Relaxed surfaces of Zn2SnGeN4 (Pmn21)

Miller indices refer to the conventional cell with roughly a = 6.6 Å, b = 5.8 Å, c = 5.4 Å. A slab's termination, or an adsorbate's site, needn't be the most stable one. Unless it was free, the lattice is the bulk crystal's, which may come from another functional.

A (302) slab (14 Ge, 56 N, 14 Sn and 28 Zn atoms), relaxed in r2SCAN+rVV10 with the first 45 atoms held:
112
Lattice="5.6853 0 0 0 20.5536 0 0 0 27.58" pbc="T T F"
N 0.973 14.981 11.386
Zn 4.741 9.224 11.745
N 2.05 11.854 11.703
N 3.834 1.42 11.831
Zn 0.944 19.509 11.754
N 0.973 8.677 12.061
Sn 3.748 6.143 12.167
Ge 1.864 16.425 12.163
N 4.712 19.086 12.223
N 3.636 15.959 12.541
Zn 4.741 3.06 12.592
Zn 0.944 13.329 12.582
N 1.851 5.525 12.669
N 4.712 12.782 12.899
Sn 1.937 10.248 13.005
Ge 3.821 20.53 13.001
N 0.973 2.637 13.061
Zn 0.944 7.165 13.43
Zn 4.741 17.434 13.42
N 2.05 20.063 13.379
N 3.834 9.629 13.507
N 0.973 16.887 13.737
Ge 1.864 4.081 13.839
Sn 3.748 14.353 13.843
N 4.712 6.742 13.899
N 3.636 3.615 14.217
Zn 0.944 0.985 14.258
Zn 4.741 11.27 14.268
N 1.851 13.734 14.344
N 4.712 0.438 14.575
Ge 3.821 8.186 14.677
N 0.973 10.846 14.737
Sn 1.937 18.458 14.681
Zn 4.741 5.09 15.096
N 2.05 7.719 15.055
Zn 0.944 15.374 15.105
N 3.834 17.839 15.182
N 0.973 4.543 15.413
Sn 3.748 2.009 15.519
Ge 1.864 12.29 15.515
N 4.712 14.951 15.575
Zn 0.944 9.195 15.934
N 3.636 11.824 15.893
Zn 4.741 19.479 15.943
N 1.851 1.39 16.02
Sn 3.896 1.786 7.064
N 1.972 1.495 7.677
Sn 1.75 5.761 7.968
N 1.068 19.086 7.962
Zn 4.982 19.552 7.95
Zn 0.941 2.852 8.546
N 3.723 5.558 8.492
Ge 1.866 20.541 8.712
N 4.712 2.676 8.843
Sn 3.92 9.883 8.813
N 3.638 20.069 9.169
Zn 4.726 6.954 9.348
N 1.947 9.68 9.343
Zn 0.796 17.674 9.269
Sn 2.028 14.588 9.55
Ge 3.831 4.114 9.61
N 4.768 16.91 9.638
N 0.956 6.787 9.672
N 2.043 3.66 10.034
Zn 4.752 1.025 10.094
N 3.782 13.79 10.212
Zn 0.946 11.042 10.259
N 0.997 0.464 10.36
Ge 1.84 8.22 10.443
N 4.712 10.905 10.51
Sn 3.761 18.42 10.494
N 3.633 7.76 10.849
Zn 4.758 15.388 10.849
Zn 0.939 5.13 10.925
N 1.85 17.849 10.961
N 4.708 4.573 11.216
Sn 1.934 2.023 11.336
Ge 3.819 12.339 11.299
N 4.717 8.659 16.246
Sn 1.966 6.094 16.398
Ge 3.82 16.398 16.436
N 1.007 19.052 16.429
Zn 4.818 13.308 16.702
Zn 0.969 3.007 16.834
N 2.011 15.903 16.848
N 3.897 5.531 16.851
N 0.983 12.718 17.059
Sn 3.758 10.227 17.207
N 4.697 2.623 17.266
Ge 1.914 20.517 17.274
Zn 0.753 17.337 17.393
N 3.703 20.198 17.451
N 1.822 9.68 17.643
Zn 4.74 7.143 17.695
N 4.696 16.931 17.945
Ge 3.818 4.1 18.114
N 1.018 6.789 18.129
Sn 2.01 14.202 18.114
Zn 4.942 0.861 18.204
N 2.018 3.837 18.261
N 4.078 13.965 18.41
N 0.99 0.524 18.747
Zn 0.987 11.2 18.746
Ge 1.924 8.265 18.915
N 4.632 10.966 18.987
Zn 0.773 5.018 19.059
N 3.686 7.929 19.159
Ge 3.718 12.487 19.406
N 4.738 4.623 19.601
N 1.948 12.688 19.696
Zn 4.903 9.099 19.934
N 1.065 9.34 20.13

A (410) slab (14 Ge, 56 N, 14 Sn and 28 Zn atoms), relaxed in r2SCAN+rVV10 with the first 40 atoms held:
112
Lattice="5.3222 0 0 0 23.6439 0 0 0 25.0328" pbc="T T F"
N 0.625 0.522 10.785
Zn 2.662 0.463 10.883
Zn 2.662 12.289 10.871
N 0.625 12.287 10.986
N 3.456 7.249 11.126
Ge 5.315 7.261 11.129
Sn 5.321 19.153 11.149
N 3.254 19.261 11.18
N 0.593 8.965 11.614
Sn 2.66 9.073 11.645
N 0.795 20.978 11.668
Ge 2.654 20.965 11.665
N 3.286 15.94 11.808
Zn 0 4.119 11.911
Zn 0 15.938 11.923
N 3.286 4.061 12.009
N 0.625 5.99 12.341
Zn 2.662 5.931 12.439
Zn 2.662 17.757 12.428
N 0.625 17.755 12.542
Sn 5.321 0.978 12.705
N 3.254 1.086 12.736
N 3.456 12.717 12.682
Ge 5.315 12.729 12.685
N 0.795 2.802 13.224
Ge 2.654 2.789 13.221
N 0.593 14.433 13.17
Sn 2.66 14.541 13.201
N 3.286 21.408 13.364
Zn 0 9.587 13.467
Zn 0 21.406 13.479
N 3.286 9.529 13.565
N 0.625 11.458 13.897
Zn 2.662 11.4 13.995
Zn 2.662 23.225 13.984
N 0.625 23.223 14.098
N 3.456 18.185 14.238
Ge 5.315 18.198 14.241
Sn 5.321 6.446 14.261
N 3.254 6.554 14.292
N 3.335 23.219 7.137
N 3.352 11.316 7.354
Zn 5.222 11.553 7.473
Zn 5.19 23.386 7.459
N 0.712 13.236 7.708
Zn 2.574 1.134 7.912
N 0.697 1.38 7.901
Zn 2.576 12.957 7.937
N 3.465 19.961 8.028
N 3.249 8.317 8.113
Sn 5.231 8.262 8.177
Ge 5.194 20.081 8.275
N 0.627 21.716 8.391
Sn 2.7 21.819 8.417
N 0.819 10.045 8.457
Ge 2.707 10.061 8.467
N 3.32 5.031 8.72
N 3.337 16.78 8.928
Zn 5.212 16.879 9.041
Zn 5.182 5 9.053
Zn 2.672 6.76 9.24
Zn 2.681 18.555 9.196
N 0.668 18.726 9.201
N 0.654 6.808 9.42
Ge 0.023 1.814 9.518
Sn 0.027 13.719 9.537
N 3.473 1.797 9.569
N 3.276 13.802 9.621
Sn 2.684 3.649 10.012
Ge 2.69 15.538 10.039
N 0.624 3.503 10.071
N 0.826 15.535 10.109
N 3.271 10.463 10.258
Zn 5.309 10.494 10.376
N 3.274 22.22 10.441
Zn 5.304 22.328 10.384
N 0.582 19.894 14.747
Sn 2.639 19.999 14.702
Ge 2.652 8.248 14.791
N 0.793 8.252 14.794
N 3.297 3.246 14.948
Zn 5.321 3.197 15.049
Zn 0.025 15.047 15.032
N 3.321 14.981 15.156
N 0.634 16.913 15.447
Zn 2.656 16.841 15.542
Zn 2.66 5.065 15.58
N 0.632 5.011 15.654
Sn 0.055 11.842 15.929
Ge 0.057 23.587 15.892
N 3.494 23.637 15.881
N 3.307 11.998 15.952
Ge 2.541 13.627 16.087
N 0.604 1.705 16.25
Sn 2.591 1.784 16.198
N 0.803 13.734 16.325
N 3.318 8.651 16.501
Zn 0.017 8.742 16.675
N 3.311 20.429 16.672
Zn 0.005 20.557 16.7
Zn 2.511 10.41 16.891
Zn 2.519 22.234 16.874
N 0.652 22.346 17.033
Ge 5.215 5.718 17.18
N 0.65 10.47 17.237
N 3.468 5.481 17.373
Sn 0.027 17.263 17.442
N 3.309 17.433 17.398
Ge 2.555 19.035 17.583
N 0.653 7.171 17.848
N 0.816 19.126 17.885
Sn 2.692 7.314 18.04

A (310) slab (12 Ge, 48 N, 12 Sn and 24 Zn atoms), relaxed in r2SCAN+rVV10 with the first 36 atoms held:
96
Lattice="5.3222 0 0 0 18.2423 0 0 0 26.6716" pbc="T T F"
N 3.286 10.332 11.174
Zn 0 10.32 11.287
N 0.795 15.364 11.464
Ge 2.654 15.351 11.459
N 3.456 7.046 11.769
Ge 5.315 7.058 11.774
Zn 2.662 12.09 11.946
N 0.625 12.078 12.059
Zn 0 3.861 12.284
N 3.286 3.795 12.377
N 0.593 8.715 12.402
Sn 2.66 8.82 12.442
Sn 5.321 0.663 12.808
N 3.254 0.768 12.848
N 0.625 5.689 12.873
Zn 2.662 5.622 12.966
N 3.286 15.647 13.191
Zn 0 15.636 13.304
N 0.795 2.437 13.481
Ge 2.654 2.425 13.476
N 3.456 12.362 13.786
Ge 5.315 12.374 13.791
Zn 2.662 17.405 13.963
N 0.625 17.393 14.076
Zn 0 9.177 14.301
N 3.286 9.11 14.394
N 0.593 14.03 14.419
Sn 2.66 14.135 14.459
Sn 5.321 5.979 14.825
N 3.254 6.084 14.865
N 0.625 11.004 14.89
Zn 2.662 10.937 14.982
N 3.286 2.721 15.207
Zn 0 2.709 15.321
Ge 2.654 7.74 15.493
N 0.795 7.752 15.498
N 3.34 17.983 7.134
Zn 5.192 18.12 7.48
N 3.47 14.661 7.762
Zn 2.586 1.233 8.042
Ge 5.196 14.762 8.035
N 0.707 1.465 8.065
N 3.322 11.425 8.341
N 0.633 16.38 8.271
Sn 2.706 16.484 8.295
Zn 5.187 11.551 8.499
Zn 2.677 13.171 8.815
Sn 5.235 8.309 8.917
N 3.256 8.38 8.873
N 0.664 13.337 8.858
N 3.326 5.048 9.178
N 0.832 10.063 9.375
Ge 2.715 10.098 9.354
Zn 5.188 4.985 9.505
Ge 0.032 1.777 9.709
N 3.484 1.759 9.744
Zn 2.679 6.722 9.846
N 0.659 6.762 10.028
N 3.28 16.704 10.346
Zn 5.313 16.832 10.306
N 0.632 3.414 10.395
Sn 2.694 3.564 10.357
Sn 5.295 13.598 10.84
N 3.241 13.692 10.841
Zn 2.677 0.316 10.926
N 0.634 0.389 10.876
N 3.456 17.637 15.813
Ge 5.32 17.671 15.821
Zn 2.634 4.472 15.947
N 0.607 4.463 16.081
Zn 0.024 14.489 16.339
Sn 2.643 1.184 16.41
N 3.321 14.401 16.433
N 0.583 1.081 16.453
N 0.635 16.295 16.917
Sn 0.052 11.208 16.95
N 3.305 11.365 16.98
Zn 2.652 16.217 17.015
N 3.321 8.019 17.247
Ge 2.536 12.975 17.247
Zn 0.023 8.048 17.421
N 0.801 13.059 17.496
Zn 2.485 9.734 17.8
Ge 0.042 4.661 17.901
N 3.482 4.706 17.881
N 0.629 9.734 18.147
Sn 2.575 6.457 18.349
N 3.308 1.449 18.41
N 0.594 6.38 18.392
Zn 0.001 1.568 18.455
Zn 2.509 3.225 18.756
N 0.642 3.328 18.926
N 3.312 16.651 18.897
Sn 0.032 16.456 18.953
Ge 2.55 18.229 19.208
N 0.813 0.054 19.518

A (311) slab (12 Ge, 48 N, 12 Sn and 24 Zn atoms), relaxed in r2SCAN+rVV10 with the first 36 atoms held:
96
Lattice="7.7876 0 0 3.124 13.3321 0 0 0 25.8782" pbc="T T F"
Sn 8.689 7.208 10.912
Zn 9.782 10.281 11.049
N 2.626 0.085 11.166
N 3.921 3.151 11.194
Zn 6.585 9.716 11.377
Sn 7.679 12.792 11.513
N 0.681 2.717 11.674
N 1.742 5.566 11.823
Ge 4.49 12.223 11.829
Zn 2.507 1.923 12.003
N 6.547 5.063 12.103
Zn 7.098 1.346 12.309
N 7.558 8.22 12.32
N 4.318 7.583 12.434
Ge 8.25 4.388 12.478
N 5.373 10.781 12.629
Sn 5.052 3.811 12.798
Zn 6.144 6.884 12.935
N 9.901 10.02 13.052
N 3.408 13.086 13.08
Zn 2.948 6.319 13.263
Sn 4.042 9.395 13.399
N 7.955 12.652 13.56
N 5.893 2.169 13.709
Ge 8.64 8.826 13.715
Zn 9.782 11.858 13.889
N 2.91 1.666 13.989
N 3.921 4.823 14.206
Zn 6.585 11.281 14.195
N 8.469 4.187 14.32
Ge 4.613 0.991 14.364
N 1.736 7.384 14.515
Sn 1.415 0.414 14.684
Zn 2.507 3.487 14.821
N 6.264 6.623 14.938
N 7.558 9.69 14.966
Sn 4.562 0.201 6.948
N 2.271 6.768 7.458
Sn 4.287 6.235 7.659
N 7.999 9.462 7.916
Zn 2.346 2.489 7.999
N 8.97 12.383 8.09
Zn 9.599 8.536 8.206
Ge 8.905 5.727 8.283
N 6.136 11.848 8.335
N 3.929 1.556 8.496
N 0.819 1.174 8.631
Zn 6.791 8.241 8.692
Ge 7.857 11.075 8.699
N 1.64 4.114 8.827
Sn 4.63 10.694 9.029
Zn 2.459 0.246 9.211
N 6.142 3.503 9.223
N 7.559 6.48 9.286
Zn 10.274 13.211 9.27
Sn 7.964 2.792 9.663
N 4.29 6.1 9.773
N 5.336 8.918 9.836
Ge 4.963 2.266 9.872
Zn 6.09 5.255 10.115
N 2.399 8.46 10.186
Zn 2.964 4.709 10.439
N 3.406 11.635 10.395
Ge 4.072 7.739 10.586
N 7.954 10.962 10.592
N 5.897 0.849 10.709
Zn 7.058 2.913 15.194
Sn 8.185 6.009 15.228
N 4.313 9.311 15.434
N 5.398 12.147 15.585
Ge 4.961 5.453 15.673
Zn 6.091 8.443 15.824
N 10.163 11.626 15.931
N 0.342 1.441 16.111
N 4.875 0.755 16.176
Zn 3.035 7.949 16.184
Ge 4.114 10.986 16.286
Zn 6.695 0.15 16.471
N 5.764 3.917 16.511
Sn 8.638 10.395 16.639
N 2.519 3.465 16.796
N 3.899 6.344 16.81
Sn 4.303 2.478 17.182
Zn 6.468 12.852 17.258
Zn 2.462 5.3 17.375
N 8.354 5.877 17.355
N 9.479 8.699 17.439
Ge 1.369 2.144 17.58
Zn 7.225 4.297 17.808
Ge 8.104 7.646 17.817
N 6.444 8.231 17.852
N 7.35 11.277 17.948
N 2.873 1.188 18.129
N 4.483 11.023 18.074
Zn 5.969 9.985 18.287
N 7.833 2.744 18.655
